Relaxed structures from a DFT study of Cd on Rh's site at the coherent twin boundary on (111) in Rh (Fm-3m)

They can include metastable forms and reference structures, such as a clean host or a free molecule. Learned potentials proposed many of the starting structures, and made any amorphous part.

A guest at one site (CdRh191), relaxed in r2SCAN:
192
Lattice="8.0634 -4.6554 0 0 9.3109 0 0 0 35.1183" pbc="T T T"
Rh 4.032 -2.328 -0.002
Rh 6.698 -2.29 -0.002
Cd 0 0 -0.002
Rh 2.731 0 -0.002
Rh 5.376 0 -0.002
Rh 4.032 2.328 -0.002
Rh 6.698 2.29 -0.002
Rh 1.365 2.365 -0.002
Rh 0 4.655 -0.002
Rh 2.688 4.655 -0.002
Rh 5.332 4.655 -0.002
Rh 1.365 6.946 -0.002
Rh 5.385 -3.109 2.191
Rh 1.369 -0.79 2.243
Rh 4.035 -0.78 2.201
Rh 6.721 -0.771 2.201
Rh 2.678 1.546 2.191
Rh 0 1.581 2.243
Rh 5.37 1.551 2.201
Rh 1.342 3.885 2.201
Rh 4.028 3.875 2.201
Rh 6.694 3.865 2.243
Rh 0 6.218 2.191
Rh 2.693 6.206 2.201
Rh 6.719 -3.879 4.404
Rh 2.696 -1.556 4.413
Rh 5.38 -1.552 4.397
Rh 1.345 0.776 4.404
Rh 4.029 0.772 4.397
Rh 6.718 0.78 4.397
Rh 0 3.113 4.413
Rh 2.683 3.103 4.397
Rh 5.368 3.099 4.413
Rh 1.346 5.435 4.397
Rh 4.034 5.428 4.397
Rh 0 7.758 4.404
Rh 4.031 -2.327 6.581
Rh 6.718 -2.328 6.591
Rh 0 0 6.586
Rh 2.689 0.001 6.591
Rh 5.376 0 6.586
Rh 1.345 2.328 6.591
Rh 4.033 2.328 6.581
Rh 6.72 2.326 6.591
Rh 0 4.654 6.581
Rh 2.688 4.655 6.586
Rh 5.375 4.657 6.591
Rh 1.343 6.982 6.591
Rh 5.377 -3.104 8.785
Rh 1.344 -0.776 8.785
Rh 4.032 -0.776 8.785
Rh 6.72 -0.775 8.785
Rh 0 1.552 8.785
Rh 2.687 1.551 8.785
Rh 5.375 1.551 8.785
Rh 1.344 3.88 8.785
Rh 4.031 3.879 8.785
Rh 6.72 3.88 8.785
Rh 0 6.209 8.785
Rh 2.689 6.207 8.785
Rh 4.032 -2.328 10.983
Rh 6.72 -2.327 10.984
Rh 0 0 10.983
Rh 2.688 -0.001 10.984
Rh 5.376 0 10.982
Rh 1.344 2.328 10.984
Rh 4.032 2.328 10.983
Rh 6.719 2.328 10.984
Rh 0 4.656 10.983
Rh 2.688 4.655 10.982
Rh 5.375 4.655 10.984
Rh 1.344 6.983 10.984
Rh 6.719 -3.879 13.169
Rh 2.688 -1.552 13.169
Rh 5.376 -1.552 13.169
Rh 1.344 0.776 13.169
Rh 4.032 0.776 13.169
Rh 6.719 0.776 13.169
Rh 0 3.104 13.169
Rh 2.688 3.104 13.169
Rh 5.376 3.104 13.169
Rh 1.344 5.431 13.169
Rh 4.032 5.431 13.169
Rh 0 7.759 13.169
Rh 5.376 -3.104 15.364
Rh 1.344 -0.776 15.363
Rh 4.032 -0.776 15.363
Rh 6.72 -0.776 15.363
Rh 0 1.552 15.363
Rh 2.688 1.552 15.364
Rh 5.375 1.552 15.363
Rh 1.344 3.88 15.363
Rh 4.032 3.879 15.363
Rh 6.719 3.879 15.363
Rh 0 6.207 15.364
Rh 2.688 6.207 15.363
Rh 4.032 -2.328 17.557
Rh 6.72 -2.328 17.557
Rh 0 0 17.557
Rh 2.688 0 17.557
Rh 5.376 0 17.557
Rh 1.344 2.328 17.557
Rh 4.032 2.328 17.557
Rh 6.72 2.328 17.557
Rh 0 4.655 17.557
Rh 2.688 4.655 17.557
Rh 5.376 4.655 17.557
Rh 1.344 6.983 17.557
Rh 6.719 -3.879 19.75
Rh 2.688 -1.552 19.75
Rh 5.375 -1.552 19.75
Rh 1.344 0.776 19.75
Rh 4.032 0.776 19.75
Rh 6.72 0.776 19.75
Rh 0 3.103 19.75
Rh 2.688 3.103 19.75
Rh 5.376 3.104 19.75
Rh 1.344 5.431 19.75
Rh 4.032 5.432 19.75
Rh 0 7.759 19.75
Rh 5.376 -3.104 21.945
Rh 1.344 -0.776 21.945
Rh 4.032 -0.776 21.945
Rh 6.719 -0.776 21.945
Rh 0 1.552 21.945
Rh 2.688 1.552 21.945
Rh 5.376 1.552 21.945
Rh 1.344 3.88 21.945
Rh 4.032 3.88 21.945
Rh 6.719 3.879 21.945
Rh 0 6.207 21.945
Rh 2.688 6.207 21.945
Rh 4.032 -2.328 24.131
Rh 6.719 -2.328 24.13
Rh 0 0 24.131
Rh 2.688 0.001 24.13
Rh 5.376 0 24.132
Rh 1.344 2.328 24.13
Rh 4.032 2.328 24.131
Rh 6.72 2.327 24.13
Rh 0 4.655 24.131
Rh 2.688 4.655 24.132
Rh 5.375 4.656 24.13
Rh 1.344 6.983 24.13
Rh 6.72 -3.88 26.328
Rh 2.687 -1.551 26.329
Rh 5.375 -1.551 26.328
Rh 1.344 0.776 26.328
Rh 4.032 0.776 26.328
Rh 6.72 0.775 26.328
Rh 0 3.102 26.329
Rh 2.689 3.104 26.328
Rh 5.377 3.104 26.329
Rh 1.344 5.43 26.328
Rh 4.031 5.432 26.328
Rh 0 7.759 26.328
Rh 4.033 -2.328 28.532
Rh 6.72 -2.326 28.523
Rh 0 0 28.527
Rh 2.689 -0.001 28.523
Rh 5.376 0 28.527
Rh 1.343 2.329 28.523
Rh 4.031 2.327 28.532
Rh 6.718 2.328 28.523
Rh 0 4.657 28.532
Rh 2.688 4.655 28.527
Rh 5.375 4.654 28.523
Rh 1.345 6.983 28.523
Rh 5.368 -3.099 30.701
Rh 1.345 -0.776 30.71
Rh 4.029 -0.772 30.717
Rh 6.718 -0.78 30.717
Rh 0 1.553 30.71
Rh 2.696 1.556 30.701
Rh 5.38 1.552 30.717
Rh 1.346 3.875 30.717
Rh 4.034 3.883 30.717
Rh 6.719 3.879 30.71
Rh 0 6.198 30.701
Rh 2.683 6.208 30.717
Rh 6.694 -3.865 32.871
Rh 5.37 -1.551 32.913
Rh 2.678 -1.546 32.922
Rh 1.369 0.79 32.871
Rh 4.035 0.78 32.913
Rh 6.721 0.771 32.913
Rh 0 3.093 32.922
Rh 2.693 3.105 32.913
Rh 5.385 3.109 32.922
Rh 1.342 5.426 32.913
Rh 4.028 5.435 32.913
Rh 0 7.73 32.871
